Relaxed structures from a DFT study of AlBrCl2 adsorbed on Al/Sc-terminated Al3Sc(111)

They can include metastable forms and reference structures, such as a clean host or a free molecule. Learned potentials proposed many of the starting structures, and made any amorphous part.

A slab (Al49BrCl2Sc16), relaxed in rev-vdW-DF2 with the first 32 atoms held:
68
Lattice="11.5808 0 0 -5.7904 10.0292 0 0 0 25" pbc="T T F"
Sc 0 0 6
Al 2.895 0 6
Sc 5.79 0 6
Al 8.686 0 6
Al -1.448 2.507 6
Al 1.448 2.507 6
Al 4.343 2.507 6
Al 7.238 2.507 6
Sc -2.895 5.015 6
Al 0 5.015 6
Sc 2.895 5.015 6
Al 5.79 5.015 6
Al -4.343 7.522 6
Al -1.448 7.522 6
Al 1.448 7.522 6
Al 4.343 7.522 6
Al 1.448 0.836 8.364
Al 4.343 0.836 8.364
Al 7.238 0.836 8.364
Al 10.133 0.836 8.364
Sc 0 3.343 8.364
Al 2.895 3.343 8.364
Sc 5.79 3.343 8.364
Al 8.686 3.343 8.364
Al -1.448 5.85 8.364
Al 1.448 5.85 8.364
Al 4.343 5.85 8.364
Al 7.238 5.85 8.364
Sc -2.895 8.358 8.364
Al 0 8.358 8.364
Sc 2.895 8.358 8.364
Al 5.79 8.358 8.364
Sc 2.884 1.681 10.719
Sc 8.678 1.672 10.705
Al 4.339 4.166 10.741
Sc 0.007 6.692 10.697
Al 2.882 6.707 10.745
Sc 5.802 6.678 10.726
Al -4.355 9.227 10.737
Al -0.018 1.689 10.812
Al 5.785 1.721 10.776
Al -1.447 4.179 10.807
Al 1.398 4.161 10.775
Al 7.231 4.163 10.775
Al -2.874 6.694 10.763
Al -1.484 9.181 10.773
Al 1.48 9.18 10.772
Al 4.328 9.187 10.82
Al -4.281 7.636 13.012
Sc 5.796 0.014 13.055
Al 5.687 4.94 13.101
Sc 2.865 5.017 13.063
Al 7.212 2.518 13.248
Al -1.464 2.56 13.238
Al 1.412 2.565 13.222
Sc 8.622 5.072 13.205
Al 4.297 7.5 13.157
Al -1.417 7.566 13.194
Al 1.458 7.553 13.237
Al -2.853 10.008 13.19
Al 2.855 10.027 13.223
Al 4.333 2.522 13.275
Al -0.035 5.02 13.252
Sc -5.784 10.025 13.277
Al 5.524 7.812 15.447
Br 7.488 6.187 15.635
Cl -5.429 9.912 15.904
Cl 4.306 7.151 17.062

A slab (Al49BrCl2Sc16), relaxed in rev-vdW-DF2 with the first 32 atoms held:
68
Lattice="11.5808 0 0 -5.7904 10.0292 0 0 0 25" pbc="T T F"
Sc 0 0 6
Al 2.895 0 6
Sc 5.79 0 6
Al 8.686 0 6
Al -1.448 2.507 6
Al 1.448 2.507 6
Al 4.343 2.507 6
Al 7.238 2.507 6
Sc -2.895 5.015 6
Al 0 5.015 6
Sc 2.895 5.015 6
Al 5.79 5.015 6
Al -4.343 7.522 6
Al -1.448 7.522 6
Al 1.448 7.522 6
Al 4.343 7.522 6
Al 1.448 0.836 8.364
Al 4.343 0.836 8.364
Al 7.238 0.836 8.364
Al 10.133 0.836 8.364
Sc 0 3.343 8.364
Al 2.895 3.343 8.364
Sc 5.79 3.343 8.364
Al 8.686 3.343 8.364
Al -1.448 5.85 8.364
Al 1.448 5.85 8.364
Al 4.343 5.85 8.364
Al 7.238 5.85 8.364
Sc -2.895 8.358 8.364
Al 0 8.358 8.364
Sc 2.895 8.358 8.364
Al 5.79 8.358 8.364
Al -0.022 1.653 10.742
Sc 2.895 1.688 10.727
Al 5.801 1.68 10.74
Sc 8.681 1.66 10.719
Sc -0.009 6.695 10.7
Sc 5.79 6.68 10.708
Al -1.458 9.178 10.744
Al 7.194 4.15 10.777
Al -1.426 4.16 10.765
Al 1.424 4.192 10.764
Al 4.356 4.181 10.773
Al -2.903 6.727 10.777
Al 2.893 6.697 10.813
Al -4.337 9.19 10.815
Al 1.482 9.166 10.768
Al 4.335 9.173 10.81
Al 1.319 2.508 13.014
Al 4.458 2.462 13.096
Sc 8.668 5.013 13.056
Sc 0.011 10.001 13.068
Al -1.454 2.568 13.186
Sc 2.877 4.932 13.197
Al -0.057 5.009 13.182
Al 5.784 4.973 13.239
Al -4.328 7.503 13.229
Al -1.471 7.516 13.243
Al -2.864 9.996 13.151
Al 2.856 9.959 13.211
Sc 0.002 0.009 13.279
Al 7.243 2.491 13.287
Al 1.454 7.499 13.254
Al 4.315 7.486 13.251
Al 2.074 0.858 15.451
Br 2.492 3.379 15.632
Cl -0.068 0.376 15.905
Cl 3.252 0.129 17.066

A slab (Al49BrCl2Sc16), relaxed in rev-vdW-DF2 with the first 32 atoms held:
68
Lattice="11.5808 0 0 -5.7904 10.0292 0 0 0 25" pbc="T T F"
Sc 0 0 6
Al 2.895 0 6
Sc 5.79 0 6
Al 8.686 0 6
Al -1.448 2.507 6
Al 1.448 2.507 6
Al 4.343 2.507 6
Al 7.238 2.507 6
Sc -2.895 5.015 6
Al 0 5.015 6
Sc 2.895 5.015 6
Al 5.79 5.015 6
Al -4.343 7.522 6
Al -1.448 7.522 6
Al 1.448 7.522 6
Al 4.343 7.522 6
Al 1.448 0.836 8.364
Al 4.343 0.836 8.364
Al 7.238 0.836 8.364
Al 10.133 0.836 8.364
Sc 0 3.343 8.364
Al 2.895 3.343 8.364
Sc 5.79 3.343 8.364
Al 8.686 3.343 8.364
Al -1.448 5.85 8.364
Al 1.448 5.85 8.364
Al 4.343 5.85 8.364
Al 7.238 5.85 8.364
Sc -2.895 8.358 8.364
Al 0 8.358 8.364
Sc 2.895 8.358 8.364
Al 5.79 8.358 8.364
Sc 2.879 1.657 10.704
Sc 8.688 1.677 10.717
Al 4.32 4.153 10.749
Sc -0.003 6.695 10.712
Sc 5.775 6.689 10.723
Al -0.006 1.724 10.774
Al 5.777 1.699 10.753
Al -1.434 4.183 10.805
Al 1.425 4.175 10.818
Al 7.245 4.16 10.759
Al -2.896 6.698 10.794
Al 2.88 6.705 10.786
Al -4.324 9.177 10.761
Al -1.487 9.166 10.768
Al 1.48 9.18 10.769
Al 4.313 9.195 10.75
Al 5.827 4.965 12.947
Sc 0.001 0.033 13.052
Al 4.325 7.642 13.145
Sc 0.001 10.016 13.056
Al 7.241 2.442 13.198
Al -1.401 2.53 13.237
Al 4.365 2.471 13.151
Al 0.019 5.005 13.248
Sc 2.96 5.023 13.23
Al -4.346 7.6 13.191
Al -1.455 7.553 13.227
Al 1.444 2.526 13.254
Sc 8.649 5.015 13.26
Al 1.464 7.541 13.252
Al -2.895 10.001 13.256
Al 2.892 10.011 13.255
Al 6.581 4.07 15.358
Br 4.426 5.397 15.696
Cl 8.357 5.293 15.916
Cl 6.333 2.505 16.781

A slab (Al49BrCl2Sc16), relaxed in rev-vdW-DF2 with the first 32 atoms held:
68
Lattice="11.5808 0 0 -5.7904 10.0292 0 0 0 25" pbc="T T F"
Sc 0 0 6
Al 2.895 0 6
Sc 5.79 0 6
Al 8.686 0 6
Al -1.448 2.507 6
Al 1.448 2.507 6
Al 4.343 2.507 6
Al 7.238 2.507 6
Sc -2.895 5.015 6
Al 0 5.015 6
Sc 2.895 5.015 6
Al 5.79 5.015 6
Al -4.343 7.522 6
Al -1.448 7.522 6
Al 1.448 7.522 6
Al 4.343 7.522 6
Al 1.448 0.836 8.364
Al 4.343 0.836 8.364
Al 7.238 0.836 8.364
Al 10.133 0.836 8.364
Sc 0 3.343 8.364
Al 2.895 3.343 8.364
Sc 5.79 3.343 8.364
Al 8.686 3.343 8.364
Al -1.448 5.85 8.364
Al 1.448 5.85 8.364
Al 4.343 5.85 8.364
Al 7.238 5.85 8.364
Sc -2.895 8.358 8.364
Al 0 8.358 8.364
Sc 2.895 8.358 8.364
Al 5.79 8.358 8.364
Al -0.017 1.694 10.748
Sc 2.905 1.669 10.733
Sc 8.68 1.677 10.71
Sc -0.009 6.694 10.711
Sc 5.782 6.694 10.717
Al 5.799 1.696 10.752
Al -1.431 4.168 10.77
Al 1.429 4.171 10.81
Al 4.341 4.189 10.775
Al 7.193 4.162 10.778
Al -2.903 6.731 10.774
Al 2.884 6.699 10.798
Al -4.331 9.184 10.76
Al -1.473 9.178 10.759
Al 1.466 9.185 10.767
Al 4.303 9.18 10.774
Sc 5.767 0.016 13.073
Sc 11.567 0.012 13.072
Sc 8.67 5.024 13.063
Al -1.444 2.538 13.236
Al 1.403 2.511 13.151
Al 7.224 2.521 13.238
Al 4.396 2.552 13.179
Al -0.07 5.005 13.193
Al 5.801 4.986 13.192
Al 1.445 7.589 13.196
Al 4.32 7.583 13.211
Al -2.942 9.983 13.172
Sc 2.876 5.025 13.252
Al -4.346 7.547 13.263
Al -1.478 7.542 13.267
Al 2.875 10.027 13.252
Al 2.383 2.984 15.555
Cl 2.964 5.126 15.859
Cl 4.153 1.768 16.03
Br 0.618 2.461 16.93

A slab (Al49BrCl2Sc16), relaxed in rev-vdW-DF2 with the first 32 atoms held:
68
Lattice="11.5808 0 0 -5.7904 10.0292 0 0 0 25" pbc="T T F"
Sc 0 0 6
Al 2.895 0 6
Sc 5.79 0 6
Al 8.686 0 6
Al -1.448 2.507 6
Al 1.448 2.507 6
Al 4.343 2.507 6
Al 7.238 2.507 6
Sc -2.895 5.015 6
Al 0 5.015 6
Sc 2.895 5.015 6
Al 5.79 5.015 6
Al -4.343 7.522 6
Al -1.448 7.522 6
Al 1.448 7.522 6
Al 4.343 7.522 6
Al 1.448 0.836 8.364
Al 4.343 0.836 8.364
Al 7.238 0.836 8.364
Al 10.133 0.836 8.364
Sc 0 3.343 8.364
Al 2.895 3.343 8.364
Sc 5.79 3.343 8.364
Al 8.686 3.343 8.364
Al -1.448 5.85 8.364
Al 1.448 5.85 8.364
Al 4.343 5.85 8.364
Al 7.238 5.85 8.364
Sc -2.895 8.358 8.364
Al 0 8.358 8.364
Sc 2.895 8.358 8.364
Al 5.79 8.358 8.364
Sc 2.889 1.677 10.716
Sc 8.682 1.698 10.667
Sc -0.023 6.675 10.677
Sc 5.803 6.678 10.675
Al 0.009 1.687 10.823
Al 5.775 1.69 10.832
Al -1.416 4.162 10.767
Al 1.433 4.16 10.814
Al 4.347 4.162 10.814
Al 7.194 4.16 10.774
Al -2.901 6.742 10.781
Al 2.892 6.693 10.754
Al -4.33 9.201 10.832
Al -1.472 9.198 10.842
Al 1.434 9.193 10.75
Al 4.345 9.19 10.752
Al 8.677 0.044 12.92
Al 1.416 7.512 12.979
Al 4.375 7.501 12.991
Sc -2.899 5.024 13.061
Al -1.442 2.57 13.2
Al 7.234 2.565 13.213
Al -0.036 4.983 13.208
Al 5.811 4.984 13.208
Al -4.309 7.524 13.224
Al -1.486 7.514 13.236
Al 1.431 2.516 13.287
Al 4.355 2.526 13.275
Sc 2.893 5.073 13.29
Al -2.907 10.016 13.285
Sc 0.073 9.999 13.377
Sc 5.713 9.999 13.359
Al 2.896 8.551 15.092
Cl 1.053 9.585 15.937
Cl 4.717 9.597 15.949
Br 2.874 6.311 16.047
